Relaxed structures from a DFT study of these cases:
- a 2-atom Pt cluster on Cu(100)
- a single Pt adatom on Cu(100)
- a 3-atom Pt cluster on Cu(100)
- a 4-atom Pt cluster on Cu(100)
- a 5-atom Pt cluster on Cu(100)
- a 6-atom Pt cluster on Cu(100)

They can include metastable forms and reference structures, such as a clean host or a free molecule. Learned potentials proposed many of the starting structures, and made any amorphous part.

A slab (Cu80Pt6), relaxed in r2SCAN+rVV10 with the first 32 atoms held:
86
Lattice="10.0709 0 0 0 10.0709 0 0 0 25.6" pbc="T T F"
Cu 0 0 2
Cu 2.518 0 2
Cu 5.035 0 2
Cu 7.553 0 2
Cu 0 2.518 2
Cu 2.518 2.518 2
Cu 5.035 2.518 2
Cu 7.553 2.518 2
Cu 0 5.035 2
Cu 2.518 5.035 2
Cu 5.035 5.035 2
Cu 7.553 5.035 2
Cu 0 7.553 2
Cu 2.518 7.553 2
Cu 5.035 7.553 2
Cu 7.553 7.553 2
Cu 1.259 1.259 3.78
Cu 3.777 1.259 3.78
Cu 6.294 1.259 3.78
Cu 8.812 1.259 3.78
Cu 1.259 3.777 3.78
Cu 3.777 3.777 3.78
Cu 6.294 3.777 3.78
Cu 8.812 3.777 3.78
Cu 1.259 6.294 3.78
Cu 3.777 6.294 3.78
Cu 6.294 6.294 3.78
Cu 8.812 6.294 3.78
Cu 1.259 8.812 3.78
Cu 3.777 8.812 3.78
Cu 6.294 8.812 3.78
Cu 8.812 8.812 3.78
Cu 7.531 7.575 5.549
Cu 0.013 0.027 5.562
Cu 2.539 0.018 5.566
Cu 5.034 0.002 5.579
Cu 7.547 0.022 5.566
Cu 0.012 2.501 5.563
Cu 2.527 2.508 5.579
Cu 5.018 2.497 5.566
Cu 7.544 2.496 5.564
Cu 0.017 5.019 5.553
Cu 2.534 5.024 5.563
Cu 5.009 5.022 5.563
Cu 7.525 5.012 5.559
Cu 0.024 7.581 5.558
Cu 2.54 7.562 5.564
Cu 5.014 7.559 5.567
Cu 8.806 6.3 7.203
Cu 6.238 3.72 7.32
Cu 8.819 3.723 7.29
Cu 1.313 6.287 7.29
Cu 6.225 6.303 7.291
Cu 1.316 8.868 7.319
Cu 8.804 8.882 7.291
Cu 3.795 1.24 7.391
Cu 6.32 1.237 7.416
Cu 1.246 1.278 7.409
Cu 8.821 1.271 7.409
Cu 1.278 3.758 7.353
Cu 3.757 3.79 7.41
Cu 3.765 6.285 7.409
Cu 3.799 8.787 7.416
Cu 6.276 8.831 7.351
Cu 7.522 5.019 8.825
Cu 0.016 7.585 8.825
Cu 0.004 5.031 8.934
Cu 7.576 7.53 8.933
Cu 2.556 0.023 9.118
Cu 2.499 2.536 9.121
Cu 5.012 2.48 9.119
Cu 0.067 0.019 9.209
Cu 7.649 0.068 9.223
Cu 7.52 2.541 9.214
Cu 10.027 2.536 9.23
Cu 5.017 4.968 9.209
Cu 2.5 5.08 9.231
Cu 4.968 7.458 9.224
Cu 2.494 7.586 9.214
Cu 5.056 10.05 9.21
Pt 8.701 4.173 10.771
Pt 6.618 6.143 10.803
Pt 0.863 6.405 10.77
Pt 8.963 8.488 10.803
Pt 6.369 8.738 10.859
Pt 8.77 6.337 12.222

A slab (Cu80Pt6), relaxed in r2SCAN+rVV10 with the first 32 atoms held:
86
Lattice="10.0709 0 0 0 10.0709 0 0 0 25.6" pbc="T T F"
Cu 0 0 2
Cu 2.518 0 2
Cu 5.035 0 2
Cu 7.553 0 2
Cu 0 2.518 2
Cu 2.518 2.518 2
Cu 5.035 2.518 2
Cu 7.553 2.518 2
Cu 0 5.035 2
Cu 2.518 5.035 2
Cu 5.035 5.035 2
Cu 7.553 5.035 2
Cu 0 7.553 2
Cu 2.518 7.553 2
Cu 5.035 7.553 2
Cu 7.553 7.553 2
Cu 1.259 1.259 3.78
Cu 3.777 1.259 3.78
Cu 6.294 1.259 3.78
Cu 8.812 1.259 3.78
Cu 1.259 3.777 3.78
Cu 3.777 3.777 3.78
Cu 6.294 3.777 3.78
Cu 8.812 3.777 3.78
Cu 1.259 6.294 3.78
Cu 3.777 6.294 3.78
Cu 6.294 6.294 3.78
Cu 8.812 6.294 3.78
Cu 1.259 8.812 3.78
Cu 3.777 8.812 3.78
Cu 6.294 8.812 3.78
Cu 8.812 8.812 3.78
Cu 5.042 -0.001 5.575
Cu 0.003 2.52 5.56
Cu 2.523 2.521 5.555
Cu 5.048 2.518 5.571
Cu 7.561 2.515 5.562
Cu -0.001 5.042 5.56
Cu 2.515 5.042 5.552
Cu 5.041 5.034 5.57
Cu 7.552 5.035 5.567
Cu 5.031 7.55 5.566
Cu 2.506 7.555 5.564
Cu 7.548 7.551 5.566
Cu 10.062 7.554 5.563
Cu 2.516 10.069 5.562
Cu 7.554 10.066 5.564
Cu 10.065 10.068 5.563
Cu 8.825 1.246 7.344
Cu 1.278 1.26 7.337
Cu 3.778 1.258 7.332
Cu 1.276 3.783 7.332
Cu 3.782 3.786 7.333
Cu 8.83 3.795 7.341
Cu 1.246 6.306 7.347
Cu 3.762 6.299 7.345
Cu 3.755 8.807 7.342
Cu 6.312 1.247 7.361
Cu 6.311 3.776 7.359
Cu 6.286 6.289 7.363
Cu 8.788 6.292 7.364
Cu 1.252 8.82 7.355
Cu 6.286 8.8 7.352
Cu 8.793 8.799 7.356
Cu 2.398 0.024 9.149
Cu 10.048 0.009 9.087
Cu 0.105 2.522 9.095
Cu 4.994 2.548 9.085
Cu 2.504 2.573 9.117
Cu 0.004 5.041 9.077
Cu 2.478 5.045 9.079
Cu 4.942 5.051 9.137
Cu 2.451 7.519 9.138
Cu 4.984 7.486 9.12
Cu 10.062 7.561 9.087
Cu 5 10.058 9.072
Cu 7.582 5.067 9.191
Cu 7.603 7.522 9.172
Cu 7.624 10.01 9.183
Pt 7.71 2.515 9.255
Pt 3.681 1.334 10.896
Pt 6.14 3.83 10.926
Cu 6.269 6.269 10.868
Pt 6.276 8.716 10.915
Pt 3.663 8.778 10.874
Pt 6.276 1.214 10.973

A slab (Cu80Pt6), relaxed in RPBE with the first 32 atoms held:
86
Lattice="10.3891 0 0 0 10.3891 0 0 0 26.409" pbc="T T F"
Cu 0 0 2.063
Cu 2.598 0 2.063
Cu 5.194 0 2.063
Cu 7.792 0 2.063
Cu 0 2.598 2.063
Cu 2.598 2.598 2.063
Cu 5.194 2.598 2.063
Cu 7.792 2.598 2.063
Cu 0 5.194 2.063
Cu 2.598 5.194 2.063
Cu 5.194 5.194 2.063
Cu 7.792 5.194 2.063
Cu 0 7.792 2.063
Cu 2.598 7.792 2.063
Cu 5.194 7.792 2.063
Cu 7.792 7.792 2.063
Cu 1.299 1.299 3.9
Cu 3.896 1.299 3.9
Cu 6.493 1.299 3.9
Cu 9.091 1.299 3.9
Cu 1.299 3.896 3.9
Cu 3.896 3.896 3.9
Cu 6.493 3.896 3.9
Cu 9.091 3.896 3.9
Cu 1.299 6.493 3.9
Cu 3.896 6.493 3.9
Cu 6.493 6.493 3.9
Cu 9.091 6.493 3.9
Cu 1.299 9.091 3.9
Cu 3.896 9.091 3.9
Cu 6.493 9.091 3.9
Cu 9.091 9.091 3.9
Cu 2.594 2.597 5.734
Cu 5.199 2.598 5.735
Cu 7.8 2.598 5.74
Cu 10.382 2.598 5.74
Cu 2.596 5.201 5.732
Cu 5.197 5.201 5.732
Cu 7.799 5.197 5.738
Cu 10.382 5.197 5.738
Cu 2.594 7.792 5.732
Cu 5.198 7.792 5.732
Cu 7.799 7.792 5.74
Cu 10.382 7.792 5.74
Cu 2.596 10.383 5.732
Cu 5.196 10.383 5.732
Cu 7.799 10.387 5.738
Cu 10.382 10.387 5.738
Cu 1.294 1.29 7.554
Cu 3.896 1.29 7.555
Cu 6.498 1.29 7.555
Cu 9.091 1.299 7.603
Cu 1.294 3.904 7.555
Cu 3.896 3.905 7.555
Cu 6.498 3.904 7.555
Cu 9.091 3.896 7.603
Cu 1.291 6.485 7.574
Cu 3.896 6.483 7.567
Cu 6.501 6.485 7.574
Cu 9.091 6.478 7.598
Cu 1.291 9.099 7.574
Cu 3.896 9.101 7.567
Cu 6.501 9.099 7.574
Cu 9.091 9.106 7.598
Cu 2.578 2.597 9.314
Cu 5.214 2.597 9.314
Cu 2.601 7.792 9.33
Cu 5.191 7.792 9.33
Cu 7.836 2.597 9.412
Cu 10.345 2.597 9.412
Cu 7.809 5.228 9.438
Cu 10.373 5.228 9.438
Cu 2.586 5.294 9.416
Cu 5.206 5.294 9.416
Cu 0.003 7.792 9.352
Cu 7.79 7.792 9.352
Cu 2.586 10.29 9.415
Cu 5.206 10.29 9.416
Cu 7.808 10.356 9.438
Cu 10.373 10.356 9.438
Pt 3.896 1.238 11.173
Pt 1.275 1.266 11.211
Pt 6.517 1.267 11.211
Pt 1.275 3.928 11.211
Pt 6.517 3.928 11.211
Pt 3.896 3.956 11.173

A slab (Cu80Pt6), relaxed in PBEsol with the first 32 atoms held:
86
Lattice="10.08 0 0 0 10.08 0 0 0 25.623" pbc="T T F"
Cu 0 0 2.002
Cu 2.52 0 2.002
Cu 5.04 0 2.002
Cu 7.56 0 2.002
Cu 0 2.52 2.002
Cu 2.52 2.52 2.002
Cu 5.04 2.52 2.002
Cu 7.56 2.52 2.002
Cu 0 5.04 2.002
Cu 2.52 5.04 2.002
Cu 5.04 5.04 2.002
Cu 7.56 5.04 2.002
Cu 0 7.56 2.002
Cu 2.52 7.56 2.002
Cu 5.04 7.56 2.002
Cu 7.56 7.56 2.002
Cu 1.26 1.26 3.783
Cu 3.78 1.26 3.783
Cu 6.3 1.26 3.783
Cu 8.82 1.26 3.783
Cu 1.26 3.78 3.783
Cu 3.78 3.78 3.783
Cu 6.3 3.78 3.783
Cu 8.82 3.78 3.783
Cu 1.26 6.3 3.783
Cu 3.78 6.3 3.783
Cu 6.3 6.3 3.783
Cu 8.82 6.3 3.783
Cu 1.26 8.82 3.783
Cu 3.78 8.82 3.783
Cu 6.3 8.82 3.783
Cu 8.82 8.82 3.783
Cu 2.518 2.52 5.567
Cu 5.042 2.52 5.568
Cu 7.565 2.52 5.57
Cu 10.075 2.52 5.57
Cu 2.519 5.045 5.564
Cu 5.041 5.045 5.564
Cu 7.565 5.042 5.567
Cu 10.075 5.042 5.567
Cu 2.517 7.56 5.563
Cu 5.043 7.56 5.563
Cu 7.565 7.56 5.568
Cu 10.075 7.56 5.568
Cu 2.519 10.075 5.564
Cu 5.041 10.075 5.564
Cu 7.565 10.078 5.567
Cu 10.075 10.078 5.567
Cu 3.78 1.249 7.338
Cu 1.254 1.25 7.335
Cu 6.306 1.25 7.335
Cu 1.254 3.79 7.335
Cu 3.78 3.791 7.339
Cu 6.306 3.79 7.336
Cu 3.78 6.295 7.345
Cu 3.78 8.825 7.345
Cu 8.82 1.256 7.37
Cu 8.82 3.784 7.37
Cu 1.253 6.296 7.35
Cu 6.308 6.296 7.35
Cu 8.82 6.292 7.367
Cu 1.253 8.824 7.35
Cu 6.308 8.824 7.35
Cu 8.82 8.828 7.367
Cu 2.499 2.52 9.045
Cu 5.061 2.52 9.045
Cu 7.608 2.52 9.125
Cu 10.032 2.52 9.125
Cu 2.506 5.139 9.136
Cu 5.054 5.139 9.136
Cu 0.003 7.56 9.087
Cu 2.523 7.56 9.072
Cu 5.037 7.56 9.072
Cu 7.558 7.56 9.087
Cu 2.506 9.982 9.136
Cu 5.053 9.981 9.136
Cu 7.584 5.08 9.152
Cu 10.056 5.08 9.152
Cu 7.584 10.04 9.152
Cu 10.056 10.04 9.152
Pt 1.214 1.22 10.893
Pt 3.78 1.194 10.869
Pt 6.346 1.22 10.893
Pt 1.214 3.82 10.893
Pt 3.78 3.845 10.869
Pt 6.346 3.82 10.893

A slab (Cu80Pt6), relaxed in RPBE with the first 32 atoms held:
86
Lattice="10.3891 0 0 0 10.3891 0 0 0 26.409" pbc="T T F"
Cu 0 0 2.063
Cu 2.598 0 2.063
Cu 5.194 0 2.063
Cu 7.792 0 2.063
Cu 0 2.598 2.063
Cu 2.598 2.598 2.063
Cu 5.194 2.598 2.063
Cu 7.792 2.598 2.063
Cu 0 5.194 2.063
Cu 2.598 5.194 2.063
Cu 5.194 5.194 2.063
Cu 7.792 5.194 2.063
Cu 0 7.792 2.063
Cu 2.598 7.792 2.063
Cu 5.194 7.792 2.063
Cu 7.792 7.792 2.063
Cu 1.299 1.299 3.9
Cu 3.896 1.299 3.9
Cu 6.493 1.299 3.9
Cu 9.091 1.299 3.9
Cu 1.299 3.896 3.9
Cu 3.896 3.896 3.9
Cu 6.493 3.896 3.9
Cu 9.091 3.896 3.9
Cu 1.299 6.493 3.9
Cu 3.896 6.493 3.9
Cu 6.493 6.493 3.9
Cu 9.091 6.493 3.9
Cu 1.299 9.091 3.9
Cu 3.896 9.091 3.9
Cu 6.493 9.091 3.9
Cu 9.091 9.091 3.9
Cu 5.205 0.001 5.742
Cu 7.797 0.005 5.748
Cu 10.384 0.003 5.749
Cu 2.593 2.593 5.735
Cu 5.204 2.595 5.738
Cu 7.795 2.592 5.749
Cu 2.596 5.194 5.716
Cu 5.197 5.192 5.724
Cu 7.79 5.191 5.739
Cu 10.385 5.191 5.735
Cu 2.595 7.794 5.724
Cu 5.196 7.793 5.716
Cu 7.793 7.802 5.742
Cu 10.387 7.801 5.738
Cu 2.594 10.387 5.739
Cu 10.383 2.591 5.752
Cu 3.893 3.88 7.543
Cu 1.283 6.491 7.543
Cu 3.9 6.498 7.53
Cu 1.311 1.292 7.589
Cu 3.895 1.289 7.569
Cu 6.493 1.304 7.601
Cu 9.093 1.301 7.61
Cu 1.298 3.896 7.571
Cu 6.498 3.895 7.591
Cu 9.084 3.909 7.589
Cu 6.501 6.494 7.556
Cu 9.081 6.492 7.569
Cu 1.298 9.095 7.59
Cu 3.897 9.098 7.556
Cu 6.499 9.096 7.583
Cu 9.096 9.09 7.601
Cu 2.624 5.222 9.301
Cu 5.153 5.209 9.314
Cu 2.612 7.75 9.314
Cu 5.177 7.775 9.319
Cu 0.052 2.649 9.364
Cu 5.188 2.643 9.399
Cu 7.708 2.616 9.433
Cu 2.634 2.682 9.403
Cu 0.085 5.231 9.403
Cu 7.686 5.214 9.435
Cu 0.046 7.786 9.399
Cu 7.742 7.818 9.406
Cu 0.019 10.306 9.433
Cu 2.617 10.283 9.435
Cu 5.221 10.339 9.406
Cu 7.766 10.363 9.427
Pt 3.962 1.285 11.13
Pt 9.077 6.559 11.13
Pt 1.376 1.329 11.184
Pt 9.074 1.282 11.15
Pt 9.122 3.973 11.184
Pt 10.353 2.561 12.995

A slab (Cu80Pt6), relaxed in PBEsol with the first 32 atoms held:
86
Lattice="10.08 0 0 0 10.08 0 0 0 25.623" pbc="T T F"
Cu 0 0 2.002
Cu 2.52 0 2.002
Cu 5.04 0 2.002
Cu 7.56 0 2.002
Cu 0 2.52 2.002
Cu 2.52 2.52 2.002
Cu 5.04 2.52 2.002
Cu 7.56 2.52 2.002
Cu 0 5.04 2.002
Cu 2.52 5.04 2.002
Cu 5.04 5.04 2.002
Cu 7.56 5.04 2.002
Cu 0 7.56 2.002
Cu 2.52 7.56 2.002
Cu 5.04 7.56 2.002
Cu 7.56 7.56 2.002
Cu 1.26 1.26 3.783
Cu 3.78 1.26 3.783
Cu 6.3 1.26 3.783
Cu 8.82 1.26 3.783
Cu 1.26 3.78 3.783
Cu 3.78 3.78 3.783
Cu 6.3 3.78 3.783
Cu 8.82 3.78 3.783
Cu 1.26 6.3 3.783
Cu 3.78 6.3 3.783
Cu 6.3 6.3 3.783
Cu 8.82 6.3 3.783
Cu 1.26 8.82 3.783
Cu 3.78 8.82 3.783
Cu 6.3 8.82 3.783
Cu 8.82 8.82 3.783
Cu 2.518 5.038 5.548
Cu 5.04 7.56 5.545
Cu 2.517 0 5.569
Cu 5.048 0.002 5.571
Cu 7.565 0.005 5.576
Cu 10.077 0.004 5.579
Cu 2.515 2.515 5.566
Cu 5.047 2.518 5.568
Cu 7.564 2.517 5.579
Cu 10.075 2.515 5.583
Cu 5.042 5.038 5.555
Cu 7.56 5.037 5.569
Cu 10.075 5.035 5.566
Cu 2.518 7.562 5.554
Cu 7.562 7.568 5.57
Cu 10.078 7.567 5.568
Cu 1.26 3.78 7.349
Cu 3.777 3.768 7.321
Cu 1.248 6.297 7.321
Cu 3.783 6.303 7.311
Cu 6.304 6.303 7.332
Cu 3.783 8.824 7.331
Cu 6.303 8.823 7.348
Cu 1.274 1.252 7.371
Cu 3.78 1.251 7.351
Cu 6.299 1.264 7.371
Cu 8.822 1.262 7.386
Cu 6.303 3.782 7.361
Cu 8.812 3.794 7.371
Cu 8.811 6.3 7.351
Cu 1.262 8.823 7.36
Cu 8.824 8.819 7.371
Cu 2.545 5.065 9.04
Cu 4.999 5.054 9.05
Cu 2.534 7.519 9.05
Cu 0.045 2.565 9.091
Cu 2.556 2.603 9.128
Cu 5.039 2.571 9.117
Cu 0.083 5.076 9.128
Cu 5.023 7.543 9.052
Cu 0.051 7.559 9.117
Cu 7.506 7.593 9.123
Cu 5.073 10.026 9.123
Cu 7.528 10.048 9.143
Cu 7.475 2.535 9.151
Cu 7.453 5.066 9.152
Cu 0.015 9.995 9.151
Cu 2.546 9.973 9.152
Pt 3.867 1.246 10.815
Pt 8.785 1.226 10.846
Pt 8.806 6.386 10.815
Pt 1.336 1.276 10.869
Pt 8.836 3.855 10.869
Pt 10.055 2.495 12.645
